Relaxed structures from a DFT study of these cases:
- tetrakis(dimethylamido)titanium adsorbed on methylated amorphous SiO2 (a model of SiOCH), with 2.8 Si-CH3 and 1.4 OH per nm²
- the reaction O-H* + Ti(NMe2)4 → O-Ti(NMe2)3* + HNMe2 (Ti(NMe2)4 = tetrakis(dimethylamido)titanium) on methylated amorphous SiO2 (a model of SiOCH), with 2.8 Si-CH3 and 1.4 OH per nm²

They can include metastable forms and reference structures, such as a clean host or a free molecule. Learned potentials proposed many of the starting structures, and made any amorphous part.

A slab (C10H37N3O56Si29Ti), relaxed in r2SCAN+rVV10 with the first 34 atoms held:
136
Lattice="12.0481 0 0 -0.1842 12.0409 0 0 0 32.5" pbc="T T F"
H 6.495 8.504 6
H 1.397 2.37 6.221
H 5.891 4.253 6.189
H 11.44 11.547 6.236
O 0.269 11.59 6.618
O 0.771 2.226 6.933
O 8.161 3.645 7.092
H 10.634 4.226 7.212
Si 6.606 3.958 7.436
Si 6.571 8.685 7.449
Si 0.771 0.764 7.654
O 7.192 10.182 7.744
H 2.94 4.14 7.884
Si 9.444 3.98 8.027
O 5.941 2.668 8.148
O 7.549 7.546 8.092
O 5.076 8.57 8.086
O 2.237 0.405 8.21
O 6.488 5.182 8.481
O 9.145 0.083 8.704
O 11.695 0.874 8.784
O 9.067 5.368 8.81
O 3.884 10.753 8.875
O 9.703 2.679 8.951
Si 7.654 6.183 8.968
Si 7.948 10.878 9
Si 3.326 0.06 9.346
Si 10.2 1.178 9.301
Si 4.285 9.267 9.312
O 8.806 9.659 9.647
O 2.968 8.441 9.835
O 6.863 11.426 10.101
O 5.329 9.28 10.562
O 2.308 11.819 10.685
Si 3.02 4.3 9.329
O 3.028 5.895 9.464
O 4.474 1.162 9.662
Si 5.369 2.512 9.671
O 4.385 3.742 9.992
O 1.802 3.608 10.147
O 7.305 6.464 10.515
Si 2.853 7.022 10.577
O 6.536 2.624 10.813
O 10.323 1.086 10.903
Si 9.2 9.482 11.214
O 1.407 6.783 11.275
O 11.726 3.258 11.532
O 10.675 10.035 11.483
O 4.133 7.036 11.587
Si 1.295 3.316 11.659
O 9.021 7.967 11.718
Si 7.091 11.468 11.715
Si 10.467 2.331 11.929
O 9.04 3.156 11.87
Si 4.97 8.403 11.92
Si 7.58 2.41 12.04
Si 7.676 7.091 11.95
Si 2 0.294 12.129
O 7.936 0.845 12.064
O 8.166 10.344 12.097
O 1.969 1.93 12.203
O 0.308 11.842 12.333
O 6.41 7.963 12.517
O 1.68 4.571 12.644
Si 1.151 6.12 12.739
O 5.861 11.276 12.746
Si 11.422 10.619 12.791
O 3.988 9.252 12.878
O 8.002 5.961 13.032
O 11.686 6.127 13.331
O 0.269 9.369 13.291
O 2.73 11.61 13.254
O 10.764 1.828 13.418
O 7.075 2.755 13.544
O 1.919 7.173 13.726
H 9.215 3.878 13.751
O 10.39 11.252 13.882
Si 3.351 10.282 13.961
Si 1.129 8.482 14.337
Si 5.962 11.252 14.411
Si 10.345 0.715 14.526
O 9.165 4.276 14.63
Si 8.496 5.767 14.572
H 7.066 9.118 14.689
H 8.272 10.397 14.737
O 8.786 1.019 14.847
O 6.231 0.73 14.941
Si 7.39 1.865 14.916
H 1.628 2.009 14.912
Si 11.296 6.47 14.912
O 2.269 9.486 14.879
H 3.342 1.567 15.023
O 9.707 6.802 14.956
C 7.266 10.128 15.049
O 4.523 10.732 14.955
H 6.226 5.457 15.43
O 0.054 7.842 15.366
C 2.471 1.908 15.597
H 11.442 4.149 15.725
C 7.092 6.052 15.722
H 6.804 7.105 15.682
O 11.253 0.881 15.82
H 2.709 2.91 15.992
H 0.891 5.058 16.021
C 11.847 5.115 16.028
H 7.222 10.12 16.141
C 7.229 2.773 16.503
H 6.305 3.351 16.541
N 2.151 0.989 16.668
H 8.072 3.426 16.709
H 7.347 5.816 16.755
H 10.715 9.184 17.012
Ti 0.42 0.366 17.14
H 11.535 5.314 17.056
H 4.109 0.395 17.175
H 7.174 2.015 17.288
H 10.131 10.801 17.435
H 1.102 8.682 17.48
C 3.226 0.864 17.63
N 0.171 10.568 17.551
C 10.874 10.035 17.683
H 2.187 10.049 17.756
H 0.38 3.024 17.86
H 3.528 1.846 18.024
C 1.198 9.65 17.984
H 2.916 0.247 18.479
H 10.675 9.705 18.713
N -0.016 1.191 18.806
C 0.054 2.636 18.829
H 11.123 3.088 19.051
H 1.132 9.467 19.067
H 0.765 2.995 19.588
H 11.439 11.588 20.027
C 11.654 0.635 20.079
H 10.662 0.991 20.4
H 0.318 0.918 20.869

A slab (C10H37N3O56Si29Ti), relaxed in r2SCAN+rVV10 with the first 34 atoms held:
136
Lattice="12.0481 0 0 -0.1842 12.0409 0 0 0 32.5" pbc="T T F"
H 6.495 8.504 6
H 1.397 2.37 6.221
H 5.891 4.253 6.189
H 11.44 11.547 6.236
O 0.269 11.59 6.618
O 0.771 2.226 6.933
O 8.161 3.645 7.092
H 10.634 4.226 7.212
Si 6.606 3.958 7.436
Si 6.571 8.685 7.449
Si 0.771 0.764 7.654
O 7.192 10.182 7.744
H 2.94 4.14 7.884
Si 9.444 3.98 8.027
O 5.941 2.668 8.148
O 7.549 7.546 8.092
O 5.076 8.57 8.086
O 2.237 0.405 8.21
O 6.488 5.182 8.481
O 9.145 0.083 8.704
O 11.695 0.874 8.784
O 9.067 5.368 8.81
O 3.884 10.753 8.875
O 9.703 2.679 8.951
Si 7.654 6.183 8.968
Si 7.948 10.878 9
Si 3.326 0.06 9.346
Si 10.2 1.178 9.301
Si 4.285 9.267 9.312
O 8.806 9.659 9.647
O 2.968 8.441 9.835
O 6.863 11.426 10.101
O 5.329 9.28 10.562
O 2.308 11.819 10.685
Si 3.019 4.299 9.33
O 3.027 5.894 9.461
O 4.474 1.162 9.662
Si 5.368 2.513 9.671
O 4.384 3.742 9.992
O 1.802 3.608 10.152
O 7.306 6.463 10.516
Si 2.854 7.021 10.574
O 6.535 2.624 10.812
O 10.321 1.085 10.903
Si 9.199 9.483 11.214
O 1.407 6.785 11.271
O 11.724 3.255 11.534
O 10.673 10.038 11.483
O 4.134 7.033 11.584
Si 1.293 3.316 11.664
O 9.02 7.968 11.72
Si 7.089 11.467 11.715
Si 10.464 2.329 11.931
O 9.038 3.155 11.869
Si 4.97 8.401 11.918
Si 7.579 2.41 12.04
Si 7.676 7.09 11.952
Si 2 0.296 12.128
O 7.932 0.844 12.066
O 8.165 10.344 12.097
O 1.97 1.932 12.21
O 0.309 11.843 12.333
O 6.408 7.961 12.518
O 1.672 4.575 12.647
Si 1.146 6.125 12.734
O 5.857 11.273 12.744
Si 11.419 10.623 12.791
O 3.98 9.25 12.871
O 8.003 5.96 13.035
O 11.679 6.148 13.322
O 0.267 9.371 13.287
O 2.73 11.615 13.257
O 10.758 1.827 13.421
O 7.073 2.757 13.542
O 1.918 7.175 13.724
H 9.218 3.872 13.768
O 10.389 11.254 13.882
Si 3.351 10.281 13.955
Si 1.126 8.483 14.333
Si 5.96 11.251 14.409
Si 10.344 0.715 14.533
O 9.157 4.274 14.644
Si 8.494 5.768 14.577
H 7.061 9.118 14.7
H 8.27 10.396 14.722
O 6.225 0.73 14.936
O 8.783 1.024 14.851
Si 7.385 1.865 14.913
Si 11.297 6.479 14.909
O 2.262 9.494 14.877
O 9.707 6.799 14.96
C 7.267 10.132 15.047
O 4.521 10.726 14.951
H 1.972 1.263 15.098
H 2.468 2.959 15.061
H 6.22 5.472 15.431
O 0.053 7.85 15.368
C 2.483 2.044 15.671
H 11.463 4.147 15.666
C 7.091 6.058 15.726
H 6.813 7.113 15.694
O 11.244 0.871 15.83
H 3.529 1.726 15.786
H 0.915 5.045 15.936
C 11.873 5.105 15.985
H 7.234 10.136 16.14
C 7.204 2.778 16.496
H 6.277 3.351 16.519
H 8.038 3.438 16.71
H 7.344 5.814 16.759
N 1.832 2.24 16.953
H 11.604 5.273 17.03
Ti 0.404 1.044 17.259
H 7.143 2.024 17.286
H 2.562 4.197 17.252
H 0.389 9.507 17.283
H 2.756 10.279 17.325
H 10.51 2.96 17.618
H 11.166 10.658 17.712
N 1.062 11.466 17.726
C 2.477 3.232 17.773
H 3.089 11.967 17.751
C 0.149 10.358 17.932
H 3.498 2.922 18.042
C 2.442 11.115 17.962
C 10.577 2.656 18.667
H 1.912 3.387 18.693
N 11.565 1.61 18.837
H 9.577 2.321 18.979
H 0.176 10.006 18.974
H 2.599 10.814 19.009
H 10.829 3.549 19.259
C 11.642 1.126 20.193
H 0.334 0.328 20.266
H 10.673 0.736 20.538
H 11.933 1.928 20.887
